Relaxed structures from a DFT study of these cases:
- MoOCl4 adsorbed on a full inhibitor layer of pyridine (bound by pyridine → C5H4N* + ½ H2; 4.6 per nm²) on bare Mo(110)
- the reaction MoOCl4 → MoOCl3* + Cl* at a full inhibitor layer of pyridine (bound by pyridine → C5H4N* + ½ H2; 4.6 per nm²) on bare Mo(110)
- the reaction MoOCl4 → MoOCl3* + Cl* at a full inhibitor layer of pyridine (bound by pyridine → C5H4N* + ½ H2; 4.6 per nm²), less one molecule per cell, on bare Mo(110)

They can include metastable forms and reference structures, such as a clean host or a free molecule. Learned potentials proposed many of the starting structures, and made any amorphous part.

A slab (C35Cl4H28Mo89N7O), relaxed in r2SCAN+rVV10 with the first 44 atoms held:
164
Lattice="12.9631 0 0 -6.1003 11.8623 0 0 0 27.5" pbc="T T F"
Mo 6.482 0 6
Mo 9.15 0.539 6
Mo 11.819 1.078 6
Mo 1.525 1.618 6
Mo 4.194 2.157 6
Mo 6.863 2.696 6
Mo 9.532 3.235 6
Mo -0.762 3.774 6
Mo 1.906 4.314 6
Mo 4.575 4.853 6
Mo 7.244 5.392 6
Mo -3.05 5.931 6
Mo -0.381 6.47 6
Mo 2.288 7.01 6
Mo 4.957 7.549 6
Mo 7.625 8.088 6
Mo -2.669 8.627 6
Mo 0 9.166 6
Mo 2.669 9.706 6
Mo 5.338 10.245 6
Mo -4.957 10.784 6
Mo -2.288 11.323 6
Mo 0 0 8.223
Mo 2.669 0.539 8.223
Mo 5.338 1.078 8.223
Mo 8.007 1.618 8.223
Mo 10.676 2.157 8.223
Mo 0.381 2.696 8.223
Mo 3.05 3.235 8.223
Mo 5.719 3.774 8.223
Mo 8.388 4.314 8.223
Mo -1.906 4.853 8.223
Mo 0.763 5.392 8.223
Mo 3.431 5.931 8.223
Mo 6.1 6.47 8.223
Mo 8.769 7.01 8.223
Mo -1.525 7.549 8.223
Mo 1.144 8.088 8.223
Mo 3.813 8.627 8.223
Mo 6.482 9.166 8.223
Mo -3.813 9.706 8.223
Mo -1.144 10.245 8.223
Mo 1.525 10.784 8.223
Mo 4.194 11.323 8.223
Mo 6.451 0.008 10.415
Mo 6.877 2.693 10.444
Mo -0.772 3.786 10.411
Mo 4.973 7.536 10.434
Mo 7.621 8.113 10.444
Mo 2.676 9.687 10.446
Mo 5.311 10.259 10.442
Mo -2.282 11.287 10.436
Mo 9.141 0.536 10.482
Mo 11.83 1.084 10.497
Mo 1.551 1.611 10.455
Mo 4.17 2.166 10.46
Mo 9.544 3.248 10.473
Mo 1.877 4.301 10.494
Mo 4.562 4.839 10.463
Mo 7.24 5.387 10.464
Mo 9.889 5.958 10.456
Mo -0.385 6.479 10.488
Mo 2.278 7.017 10.454
Mo -2.654 8.631 10.464
Mo 0.016 9.177 10.488
Mo -4.971 10.773 10.475
Mo 5.372 1.075 12.534
Mo 2.633 0.511 12.577
Mo 8.014 1.639 12.627
Mo 5.734 3.79 12.636
Mo 8.368 4.301 12.627
Mo -1.836 4.833 12.635
Mo 3.401 5.875 12.601
Mo 6.059 6.486 12.589
Mo 8.765 7.008 12.565
Mo -1.513 7.549 12.634
Mo 3.808 8.672 12.586
Mo 6.46 9.131 12.648
Mo 1.531 10.83 12.647
Mo 4.209 11.335 12.625
Mo 6.856 11.827 12.637
Mo 10.679 2.15 12.652
Mo 0.342 2.661 12.703
Mo 0.789 5.386 12.653
Mo 1.163 8.014 12.684
Mo -3.739 9.764 12.717
Mo -1.138 10.226 12.652
Mo 3.162 3.2 12.769
C 6.823 0.599 14.238
C -2.679 6.291 14.202
C 2.813 10.094 14.235
C 1.202 1.426 14.266
C -1.282 3.312 14.282
N -0.215 4.257 14.303
N 5.121 5.397 14.259
N 9.136 5.466 14.299
N -0.011 11.248 14.287
N 2.573 1.776 14.366
C 4.047 4.471 14.373
N 2.419 8.74 14.37
C 7.272 9.378 14.629
N -4.343 9.529 14.777
H 6.439 6.723 15.19
H 3.56 11.816 15.306
H 12.493 0.622 15.387
C 0.596 0.821 15.41
H 4.352 1.641 15.443
C 5.618 6.036 15.377
C -2.162 6.831 15.41
H -1.251 7.424 15.369
C 3.333 10.757 15.385
C 7.128 1.222 15.488
C 3.298 1.385 15.471
H 7.658 2.169 15.454
H 10.298 2.239 15.54
C 11.14 2.926 15.548
H 7.75 4.524 15.524
C 0.253 4.714 15.521
C 8.594 5.205 15.533
H 1.05 5.445 15.457
H -0.741 9.695 15.468
C -0.292 10.68 15.515
H 2.338 7.059 15.593
C 2.634 8.1 15.563
C 3.523 4.316 15.695
H 5.43 9.056 15.672
H 2.669 3.67 15.826
C 6.496 9.189 15.782
C -3.771 9.516 15.988
H -2.7 9.665 16.026
C 1.324 0.549 16.541
C 2.713 0.805 16.558
C 5.114 5.849 16.625
C -2.764 6.606 16.62
C 3.466 10.104 16.585
C 6.764 0.671 16.686
C -1.328 3.392 16.731
C -0.251 4.309 16.715
C 9.081 5.753 16.683
C 3.128 8.738 16.666
C -0.001 11.286 16.697
C 4.026 4.966 16.788
C 7.084 9.138 17.036
C -4.504 9.315 17.146
O 0.127 7.829 17.229
H 0.839 0.132 17.414
H 3.319 0.549 17.418
H 5.536 6.394 17.459
H -2.371 7.049 17.525
H 3.813 10.627 17.468
H 6.993 1.167 17.622
H 0.156 4.716 17.633
H 8.615 5.515 17.631
H 3.21 8.193 17.598
H -0.264 10.798 17.627
H 11.202 3.086 17.676
H 3.574 4.829 17.763
H 6.476 8.98 17.922
H -3.988 9.294 18.098
Mo 0.19 7.878 18.893
Cl 2.031 6.46 19.325
Cl -1.636 9.319 19.354
Cl 1.558 9.651 19.556
Cl -1.14 6.153 19.747

A slab (C35Cl4H28Mo89N7O, net moment 1 μB), relaxed in r2SCAN+rVV10 with the first 44 atoms held:
164
Lattice="12.9631 0 0 -6.1003 11.8623 0 0 0 27.5" pbc="T T F"
Mo 6.482 0 6
Mo 9.15 0.539 6
Mo 11.819 1.078 6
Mo 1.525 1.618 6
Mo 4.194 2.157 6
Mo 6.863 2.696 6
Mo 9.532 3.235 6
Mo -0.762 3.774 6
Mo 1.906 4.314 6
Mo 4.575 4.853 6
Mo 7.244 5.392 6
Mo -3.05 5.931 6
Mo -0.381 6.47 6
Mo 2.288 7.01 6
Mo 4.957 7.549 6
Mo 7.625 8.088 6
Mo -2.669 8.627 6
Mo 0 9.166 6
Mo 2.669 9.706 6
Mo 5.338 10.245 6
Mo -4.957 10.784 6
Mo -2.288 11.323 6
Mo 0 0 8.223
Mo 2.669 0.539 8.223
Mo 5.338 1.078 8.223
Mo 8.007 1.618 8.223
Mo 10.676 2.157 8.223
Mo 0.381 2.696 8.223
Mo 3.05 3.235 8.223
Mo 5.719 3.774 8.223
Mo 8.388 4.314 8.223
Mo -1.906 4.853 8.223
Mo 0.763 5.392 8.223
Mo 3.431 5.931 8.223
Mo 6.1 6.47 8.223
Mo 8.769 7.01 8.223
Mo -1.525 7.549 8.223
Mo 1.144 8.088 8.223
Mo 3.813 8.627 8.223
Mo 6.482 9.166 8.223
Mo -3.813 9.706 8.223
Mo -1.144 10.245 8.223
Mo 1.525 10.784 8.223
Mo 4.194 11.323 8.223
Mo 6.451 0.009 10.414
Mo 6.877 2.693 10.443
Mo -0.772 3.786 10.41
Mo 4.973 7.537 10.435
Mo 7.622 8.113 10.445
Mo 2.676 9.687 10.447
Mo 5.311 10.259 10.442
Mo -2.283 11.287 10.435
Mo 9.141 0.536 10.482
Mo 11.83 1.083 10.496
Mo 1.551 1.611 10.455
Mo 4.17 2.166 10.46
Mo 9.544 3.248 10.472
Mo 1.878 4.301 10.493
Mo 4.562 4.839 10.463
Mo 7.239 5.387 10.464
Mo 9.888 5.958 10.456
Mo -0.385 6.479 10.488
Mo 2.279 7.017 10.454
Mo -2.654 8.631 10.465
Mo 0.016 9.177 10.488
Mo -4.971 10.772 10.474
Mo 5.372 1.075 12.534
Mo 2.633 0.511 12.576
Mo 8.015 1.639 12.625
Mo 5.734 3.79 12.636
Mo 8.366 4.3 12.628
Mo -1.834 4.834 12.635
Mo 3.401 5.875 12.601
Mo 6.058 6.486 12.588
Mo 8.766 7.007 12.567
Mo -1.512 7.551 12.634
Mo 3.809 8.673 12.587
Mo 6.461 9.131 12.649
Mo 1.531 10.831 12.648
Mo 4.21 11.335 12.624
Mo 6.856 11.827 12.636
Mo 10.679 2.15 12.651
Mo 0.342 2.661 12.702
Mo 0.788 5.385 12.652
Mo 1.163 8.014 12.683
Mo -3.739 9.764 12.718
Mo -1.139 10.226 12.652
Mo 3.162 3.2 12.769
C 6.825 0.601 14.236
C -2.682 6.281 14.202
C 2.812 10.093 14.234
C 1.204 1.427 14.264
C -1.285 3.311 14.28
N -0.215 4.254 14.302
N 5.116 5.401 14.259
N 9.127 5.465 14.301
N -0.009 11.249 14.288
N 2.575 1.775 14.364
C 4.046 4.47 14.373
N 2.416 8.739 14.369
C 7.265 9.373 14.632
N -4.349 9.525 14.776
H 6.429 6.733 15.189
H 3.561 11.814 15.306
H 12.493 0.625 15.385
C 0.597 0.823 15.408
H 4.354 1.638 15.441
H 7.657 2.175 15.449
C 5.61 6.043 15.376
C -2.163 6.823 15.408
H -1.246 7.408 15.365
C 3.331 10.756 15.386
C 7.128 1.227 15.485
C 3.3 1.384 15.47
H 10.291 2.243 15.538
C 11.136 2.926 15.546
H 7.735 4.535 15.529
C 0.255 4.707 15.521
C 8.582 5.213 15.535
H 1.056 5.433 15.457
H -0.737 9.698 15.471
C -0.289 10.684 15.517
H 2.331 7.058 15.593
C 2.627 8.1 15.565
C 3.523 4.314 15.696
H 5.427 9.056 15.683
H 2.672 3.664 15.828
C 6.493 9.188 15.788
C -3.774 9.514 15.986
H -2.703 9.666 16.019
C 1.323 0.551 16.54
C 2.713 0.805 16.556
C 5.107 5.855 16.624
C -2.77 6.61 16.618
C 3.457 10.104 16.587
C 6.765 0.679 16.684
C -1.332 3.389 16.73
C -0.25 4.302 16.714
C 9.069 5.764 16.683
C 3.117 8.739 16.669
C 0.001 11.293 16.698
C 4.023 4.967 16.788
C 7.085 9.14 17.041
C -4.502 9.317 17.147
O 0.118 7.825 17.274
H 0.838 0.135 17.412
H 3.319 0.549 17.416
H 5.528 6.402 17.458
H -2.377 7.054 17.521
H 3.805 10.628 17.47
H 6.994 1.181 17.617
H 0.161 4.704 17.632
H 8.6 5.534 17.631
H 3.2 8.194 17.6
H -0.261 10.807 17.629
H 11.196 3.085 17.675
H 3.572 4.827 17.763
H 6.479 8.983 17.929
H -3.985 9.297 18.098
Mo 0.181 7.861 18.938
Cl 2.021 6.449 19.374
Cl -1.642 9.291 19.421
Cl 1.545 9.632 19.607
Cl -1.145 6.128 19.773

A slab (C30Cl4H24Mo89N6O), relaxed in r2SCAN+rVV10 with the first 44 atoms held:
154
Lattice="12.9631 0 0 -6.1003 11.8623 0 0 0 27.5" pbc="T T F"
Mo 6.482 0 6
Mo 9.15 0.539 6
Mo 11.819 1.078 6
Mo 1.525 1.618 6
Mo 4.194 2.157 6
Mo 6.863 2.696 6
Mo 9.532 3.235 6
Mo -0.762 3.774 6
Mo 1.906 4.314 6
Mo 4.575 4.853 6
Mo 7.244 5.392 6
Mo -3.05 5.931 6
Mo -0.381 6.47 6
Mo 2.288 7.01 6
Mo 4.957 7.549 6
Mo 7.625 8.088 6
Mo -2.669 8.627 6
Mo 0 9.166 6
Mo 2.669 9.706 6
Mo 5.338 10.245 6
Mo -4.957 10.784 6
Mo -2.288 11.323 6
Mo 0 0 8.223
Mo 2.669 0.539 8.223
Mo 5.338 1.078 8.223
Mo 8.007 1.618 8.223
Mo 10.676 2.157 8.223
Mo 0.381 2.696 8.223
Mo 3.05 3.235 8.223
Mo 5.719 3.774 8.223
Mo 8.388 4.314 8.223
Mo -1.906 4.853 8.223
Mo 0.763 5.392 8.223
Mo 3.431 5.931 8.223
Mo 6.1 6.47 8.223
Mo 8.769 7.01 8.223
Mo -1.525 7.549 8.223
Mo 1.144 8.088 8.223
Mo 3.813 8.627 8.223
Mo 6.482 9.166 8.223
Mo -3.813 9.706 8.223
Mo -1.144 10.245 8.223
Mo 1.525 10.784 8.223
Mo 4.194 11.323 8.223
Mo 1.534 1.614 10.435
Mo 4.175 2.176 10.413
Mo 6.882 2.669 10.424
Mo 4.6 4.831 10.421
Mo 9.9 5.945 10.444
Mo 2.289 6.992 10.438
Mo 7.612 8.104 10.441
Mo 2.664 9.694 10.444
Mo 5.333 10.23 10.449
Mo 9.121 0.527 10.452
Mo 11.809 1.071 10.465
Mo 9.548 3.248 10.47
Mo -0.74 3.786 10.453
Mo 1.914 4.334 10.474
Mo 7.247 5.384 10.461
Mo -0.389 6.459 10.508
Mo 4.967 7.529 10.463
Mo -2.64 8.621 10.452
Mo 0.005 9.194 10.509
Mo -4.966 10.776 10.499
Mo -2.295 11.307 10.464
Mo 0.354 11.843 10.471
Mo 5.335 1.077 12.543
Mo 0.381 2.734 12.545
Mo 2.654 0.633 12.587
Mo 8.016 1.654 12.592
Mo 10.691 2.168 12.596
Mo 3.083 3.236 12.589
Mo 5.74 3.75 12.577
Mo 8.374 4.291 12.591
Mo 3.36 5.918 12.635
Mo 6.065 6.469 12.621
Mo 8.683 7.064 12.59
Mo -1.637 7.528 12.627
Mo 3.762 8.612 12.582
Mo -1.911 4.853 12.714
Mo 1.075 8.04 12.689
Mo 6.438 9.129 12.725
Mo -3.81 9.731 12.679
Mo 4.249 11.404 12.67
Mo -6.04 11.86 12.666
Mo 0.711 5.377 12.773
Mo -1.185 10.283 12.826
Mo 1.615 10.749 12.808
O 0.409 9.475 13.982
C 6.89 0.353 14.192
C -1.142 3.142 14.231
C 4.22 4.29 14.205
C -2.853 6.478 14.227
N 5.296 5.213 14.273
N 9.345 5.279 14.265
N 1.586 0.18 14.425
C 3.332 10.138 14.393
N -0.564 11.852 14.41
N -0.412 4.332 14.451
C -4.056 10.735 14.537
N 3.792 8.819 14.614
Cl 2.072 6.345 14.703
C 5.6 10.931 14.754
C 4.176 11.21 14.824
C 5.115 8.529 14.868
C 6.059 9.564 14.941
H 8.506 1.588 14.976
C 7.449 1.332 15.077
H 10.766 1.532 15.165
H 6.228 11.701 15.187
H 1.054 1.987 15.298
H 5.279 7.579 15.349
Mo 1.889 8.777 15.349
C 11.305 2.449 15.359
H 2.846 3.139 15.405
C 3.687 3.823 15.443
H 8.377 3.847 15.42
H -2.023 8.025 15.448
H 9.856 0.08 15.5
C 4.906 0.417 15.539
C 1.384 0.977 15.515
C 8.947 4.766 15.481
C 5.865 5.482 15.503
H 6.754 6.101 15.467
C -2.596 7.109 15.465
H 6.981 9.361 15.462
H -2.171 11.855 15.709
C -0.281 4.761 15.759
H 0.189 5.717 15.907
C -3.892 10.245 15.865
H -3.561 9.226 16.002
C 6.744 1.817 16.158
C 5.474 1.294 16.427
C -1.463 2.871 16.644
C 4.177 4.233 16.648
C 5.322 5.06 16.675
C 9.201 5.394 16.662
C -3.029 6.597 16.663
Cl 0.05 7.995 16.66
C 1.517 0.502 16.789
H 7.198 2.525 16.841
C -0.745 4.069 16.836
Cl 1.659 10.668 16.774
C -4.183 11.021 16.961
Cl 3.193 7.863 17.206
H 4.93 1.561 17.321
H 11.116 2.298 17.481
H 1.304 1.146 17.632
H 3.717 3.905 17.572
H 8.838 4.953 17.583
H 5.77 5.373 17.609
H -2.802 7.114 17.587
H -0.58 4.489 17.82
H -4.081 10.611 17.959

A slab (C30Cl4H24Mo89N6O), relaxed in r2SCAN+rVV10 with the first 44 atoms held:
154
Lattice="12.9631 0 0 -6.1003 11.8623 0 0 0 27.5" pbc="T T F"
Mo 6.482 0 6
Mo 9.15 0.539 6
Mo 11.819 1.078 6
Mo 1.525 1.618 6
Mo 4.194 2.157 6
Mo 6.863 2.696 6
Mo 9.532 3.235 6
Mo -0.762 3.774 6
Mo 1.906 4.314 6
Mo 4.575 4.853 6
Mo 7.244 5.392 6
Mo -3.05 5.931 6
Mo -0.381 6.47 6
Mo 2.288 7.01 6
Mo 4.957 7.549 6
Mo 7.625 8.088 6
Mo -2.669 8.627 6
Mo 0 9.166 6
Mo 2.669 9.706 6
Mo 5.338 10.245 6
Mo -4.957 10.784 6
Mo -2.288 11.323 6
Mo 0 0 8.223
Mo 2.669 0.539 8.223
Mo 5.338 1.078 8.223
Mo 8.007 1.618 8.223
Mo 10.676 2.157 8.223
Mo 0.381 2.696 8.223
Mo 3.05 3.235 8.223
Mo 5.719 3.774 8.223
Mo 8.388 4.314 8.223
Mo -1.906 4.853 8.223
Mo 0.763 5.392 8.223
Mo 3.431 5.931 8.223
Mo 6.1 6.47 8.223
Mo 8.769 7.01 8.223
Mo -1.525 7.549 8.223
Mo 1.144 8.088 8.223
Mo 3.813 8.627 8.223
Mo 6.482 9.166 8.223
Mo -3.813 9.706 8.223
Mo -1.144 10.245 8.223
Mo 1.525 10.784 8.223
Mo 4.194 11.323 8.223
Mo 11.804 1.09 10.44
Mo 1.542 1.604 10.446
Mo 4.166 2.179 10.433
Mo 6.878 2.679 10.445
Mo -0.739 3.777 10.438
Mo 4.576 4.845 10.448
Mo -3.053 5.951 10.445
Mo 2.286 7.021 10.437
Mo 4.982 7.524 10.431
Mo 7.605 8.097 10.436
Mo 2.668 9.671 10.439
Mo -4.947 10.783 10.448
Mo 0.34 11.858 10.435
Mo 9.131 0.515 10.478
Mo 9.541 3.252 10.477
Mo 1.896 4.33 10.466
Mo 7.24 5.373 10.46
Mo -0.374 6.486 10.527
Mo -2.633 8.64 10.486
Mo 0.01 9.177 10.547
Mo 5.339 10.25 10.459
Mo -2.283 11.333 10.464
Mo 5.331 1.059 12.546
Mo 3.817 8.643 12.53
Mo 2.618 0.546 12.621
Mo 8.024 1.667 12.614
Mo 10.705 2.154 12.597
Mo 0.405 2.713 12.571
Mo 3.098 3.216 12.619
Mo 5.724 3.778 12.624
Mo 8.37 4.292 12.616
Mo 0.775 5.415 12.647
Mo 3.393 5.888 12.584
Mo 6.071 6.473 12.611
Mo 8.713 7.012 12.56
Mo 6.524 9.164 12.627
Mo -3.799 9.738 12.601
Mo 4.251 11.357 12.636
Mo 6.832 11.844 12.603
Mo -1.921 4.832 12.702
Mo -1.621 7.516 12.737
Mo 1.6 10.841 12.68
Mo 1.195 8.055 12.827
Mo -1.134 10.251 12.804
C 6.911 0.317 14.206
C -1.102 3.169 14.218
C 4.042 4.403 14.249
C 2.907 10.117 14.235
N -0.236 4.3 14.288
N 5.149 5.303 14.268
N 9.588 5.285 14.279
C -2.937 6.636 14.336
C 7.591 10.26 14.251
N -4.675 11.497 14.301
N 2.634 8.741 14.38
N -0.507 11.699 14.361
Cl -0.451 8.573 14.726
C 7.416 1.187 15.22
H 8.459 1.496 15.164
H 3.784 11.829 15.22
H 8.856 3.603 15.259
C 3.661 10.753 15.262
H 10.92 1.634 15.399
C 9.077 4.655 15.388
H 6.555 6.342 15.406
C 4.879 0.169 15.481
C 1.57 0.274 15.515
H 2.041 1.249 15.459
C 11.526 2.531 15.451
H 2.628 3.388 15.519
C 3.501 4.033 15.52
C 0.161 4.76 15.532
H 0.767 5.659 15.522
C 5.682 5.701 15.479
H 2.836 7.02 15.527
C 3.108 8.068 15.472
H 6.7 8.72 15.47
C 7.202 9.683 15.495
C -3.176 7.304 15.563
H -2.909 8.348 15.64
H -2.173 11.527 15.584
C 6.647 1.564 16.298
C 5.36 1.023 16.44
C 4.108 10.056 16.363
C 3.828 8.687 16.465
C 8.875 5.318 16.567
C -0.994 2.987 16.659
C -0.185 4.147 16.695
C 4.023 4.476 16.702
C 5.159 5.323 16.675
C 9.226 6.676 16.655
C 7.442 10.301 16.691
O 1.061 10.355 16.729
C -4.912 11.577 16.695
H 7.049 2.227 17.056
H 4.636 10.57 17.156
H 4.755 1.226 17.314
H 4.126 8.11 17.33
H 8.457 4.784 17.411
Mo 0.068 9.284 17.513
H 1.365 0.249 17.619
H -1.252 2.466 17.573
H 3.577 4.187 17.646
H 0.155 4.572 17.628
H 5.617 5.677 17.589
H 9.079 7.233 17.573
H 7.159 9.83 17.624
Cl -2.206 9.741 17.768
Cl 0.879 7.136 17.859
Cl 0.489 9.885 19.701

A slab (C30Cl4H24Mo89N6O, net moment 2 μB), relaxed in r2SCAN+rVV10 with the first 44 atoms held:
154
Lattice="12.9631 0 0 -6.1003 11.8623 0 0 0 27.5" pbc="T T F"
Mo 6.482 0 6
Mo 9.15 0.539 6
Mo 11.819 1.078 6
Mo 1.525 1.618 6
Mo 4.194 2.157 6
Mo 6.863 2.696 6
Mo 9.532 3.235 6
Mo -0.762 3.774 6
Mo 1.906 4.314 6
Mo 4.575 4.853 6
Mo 7.244 5.392 6
Mo -3.05 5.931 6
Mo -0.381 6.47 6
Mo 2.288 7.01 6
Mo 4.957 7.549 6
Mo 7.625 8.088 6
Mo -2.669 8.627 6
Mo 0 9.166 6
Mo 2.669 9.706 6
Mo 5.338 10.245 6
Mo -4.957 10.784 6
Mo -2.288 11.323 6
Mo 0 0 8.223
Mo 2.669 0.539 8.223
Mo 5.338 1.078 8.223
Mo 8.007 1.618 8.223
Mo 10.676 2.157 8.223
Mo 0.381 2.696 8.223
Mo 3.05 3.235 8.223
Mo 5.719 3.774 8.223
Mo 8.388 4.314 8.223
Mo -1.906 4.853 8.223
Mo 0.763 5.392 8.223
Mo 3.431 5.931 8.223
Mo 6.1 6.47 8.223
Mo 8.769 7.01 8.223
Mo -1.525 7.549 8.223
Mo 1.144 8.088 8.223
Mo 3.813 8.627 8.223
Mo 6.482 9.166 8.223
Mo -3.813 9.706 8.223
Mo -1.144 10.245 8.223
Mo 1.525 10.784 8.223
Mo 4.194 11.323 8.223
Mo 1.544 1.609 10.428
Mo 4.175 2.173 10.418
Mo 6.879 2.671 10.431
Mo -0.743 3.782 10.449
Mo 4.595 4.829 10.424
Mo 9.891 5.941 10.44
Mo 2.283 6.998 10.428
Mo 7.61 8.107 10.44
Mo -2.641 8.62 10.446
Mo 2.665 9.704 10.444
Mo 5.336 10.234 10.441
Mo 9.123 0.53 10.454
Mo 11.81 1.07 10.467
Mo 9.546 3.247 10.474
Mo 1.916 4.334 10.476
Mo 7.243 5.38 10.464
Mo -0.392 6.45 10.507
Mo 4.968 7.526 10.456
Mo 0.004 9.189 10.506
Mo -4.963 10.775 10.503
Mo -2.286 11.301 10.471
Mo 0.351 11.841 10.474
Mo 0.376 2.716 12.542
Mo 2.659 0.632 12.594
Mo 5.34 1.067 12.552
Mo 8.008 1.659 12.601
Mo 10.689 2.157 12.604
Mo 3.07 3.235 12.594
Mo 5.724 3.756 12.59
Mo 8.371 4.29 12.599
Mo 3.347 5.931 12.646
Mo 6.066 6.461 12.605
Mo 8.674 7.069 12.591
Mo -1.659 7.529 12.618
Mo 1.047 8.016 12.632
Mo 3.77 8.617 12.555
Mo -1.908 4.844 12.726
Mo -3.803 9.725 12.673
Mo 4.237 11.406 12.661
Mo -6.025 11.855 12.66
Mo 0.691 5.379 12.76
Mo 6.41 9.135 12.751
Mo 1.636 10.755 12.807
Mo -1.147 10.257 12.861
O 0.532 9.432 14.021
C 6.876 0.347 14.202
C -1.022 3.153 14.238
C 4.161 4.348 14.207
C -2.842 6.469 14.217
N 5.272 5.234 14.266
N 9.323 5.293 14.27
N 1.628 0.162 14.442
C 3.273 10.222 14.382
N -0.566 11.795 14.419
N -0.462 4.439 14.451
C -4.089 10.694 14.54
N 3.636 8.859 14.594
Cl 1.919 6.496 14.653
C 5.622 10.847 14.727
C 4.966 8.492 14.807
C 4.218 11.233 14.795
C 5.981 9.457 14.941
H 8.471 1.58 15.027
C 7.416 1.312 15.111
H 11.016 1.475 15.193
H 6.307 11.572 15.152
H 1.13 1.966 15.336
H 5.072 7.522 15.264
C 11.429 2.457 15.366
H 2.739 3.273 15.42
H 8.316 3.904 15.447
C -2.545 7.1 15.448
H -1.923 7.988 15.429
H 9.97 0.119 15.495
C 4.886 0.336 15.55
C 1.419 0.942 15.542
C 3.617 3.909 15.452
C 8.908 4.811 15.494
C 5.84 5.511 15.495
H 6.726 6.134 15.455
H 6.872 9.191 15.492
C -0.411 4.919 15.744
Mo 1.897 9.06 15.718
H -2.171 11.731 15.725
H -0.019 5.915 15.877
C -3.986 10.166 15.857
H -3.703 9.13 15.977
C 6.688 1.779 16.185
C 5.421 1.237 16.433
C -1.451 2.951 16.64
C -3.006 6.625 16.65
C 4.139 4.289 16.653
C 5.302 5.093 16.671
C 9.173 5.453 16.665
C 1.499 0.435 16.809
C -0.843 4.21 16.824
H 7.127 2.482 16.883
Cl -0.06 8.39 16.899
C -4.26 10.936 16.962
Cl 1.99 10.913 17.137
H 4.861 1.496 17.322
Cl 3.197 7.911 17.361
H 11.146 2.37 17.48
H 3.678 3.973 17.581
H 8.793 5.039 17.591
H 5.759 5.402 17.601
H -2.756 7.145 17.567
H 1.288 1.069 17.66
H -0.742 4.659 17.804
H -4.195 10.503 17.954
